Tetragonal Co2CrS4 from first principles

This crystal was built from Cu2CrS4 (I-42m; itself a constructed crystal) by replacing Cu by Co.

Structure relaxed by r2SCAN+rVV10 in the program VASP. Also run on that structure: TM (VASP). Relaxed separately: rev-vdW-DF2 (VASP).

Computing times, on virtual CPUs of a shared AMD EPYC server
Method | k-points | One run
r2SCAN+rVV10 (VASP) | 10×10×10 | not given
rev-vdW-DF2 (VASP) | 10×10×10 | not given
TM (VASP) | 10×10×10 | not given
HSE06 (VASP) | 6×6×6 | not given
PBEsol+DMFT (w2dynamics) | 8×8×8 | 13 min on 8 CPUs
One run is the wall time to compute the 7-atom cell from scratch, at fixed geometry with those k-points, plus any analysis of its bands, orbitals and charges, which differs between methods. DMFT's k-points and times are for primitive cells, which can have fewer atoms, and one run covers its bands and all the iterations of its loop.

r2SCAN+rVV10 tends to overstate a metal's moments. The formation energy's elemental references include the S8 molecule. TM is Tao and Mo's meta-GGA, which comes from an expansion of the density matrix. The density of states is a broadened average over interpolated bands, and can be 20% or more from the value at the Fermi level itself. Bulk Co2CrS4 was computed with parallel spins. At its relaxed geometry under rev-vdW-DF2, one antiparallel start ends about 15 meV per magnetic atom higher, and no other order was tried. That test may not hold for r2SCAN+rVV10, which finds much larger moments.

Property | Method and value
Formation energy (eV/atom) | rev-vdW-DF2 gives −0.579
Spin moment per atom (μB) | rev-vdW-DF2 gives 0.24, TM gives 0.39
Volume per atom (Å³) | rev-vdW-DF2 gives 18.22
Density of states at E_F (states/eV per atom) | rev-vdW-DF2 gives 0.81, TM gives 0.62

Local-orbital LDA in the program SIESTA disagrees on the density of states at E_F, giving 1.20 states/eV per atom. Dynamical mean-field theory (PBEsol+DMFT in w2dynamics; U = 7.3 eV and J = 0.88 eV on Co d; U = 4.5 eV and J = 0.7 eV on Cr d; a static U of 3 eV on S p) describes the paramagnet at 600 K. Such results depend on U and J, and some true Mott insulators stay metals. The paramagnet is a metal whose quasiparticles are damped, so its mass enhancement is rough. It has a mass enhancement of 2.1 and unscreened d moments of up to 0.9 μB.

data_Co2CrS4
_symmetry_space_group_name_H-M 'I-42m'
_symmetry_Int_Tables_number 121
_cell_length_a 5.165
_cell_length_b 5.165
_cell_length_c 10.061
_cell_angle_alpha 90
_cell_angle_beta 90
_cell_angle_gamma 90
loop_
_atom_site_label
_atom_site_fract_x
_atom_site_fract_y
_atom_site_fract_z
S1 0.259 0.259 0.3769
Cr1 0 0 0
Co1 0 0.5 0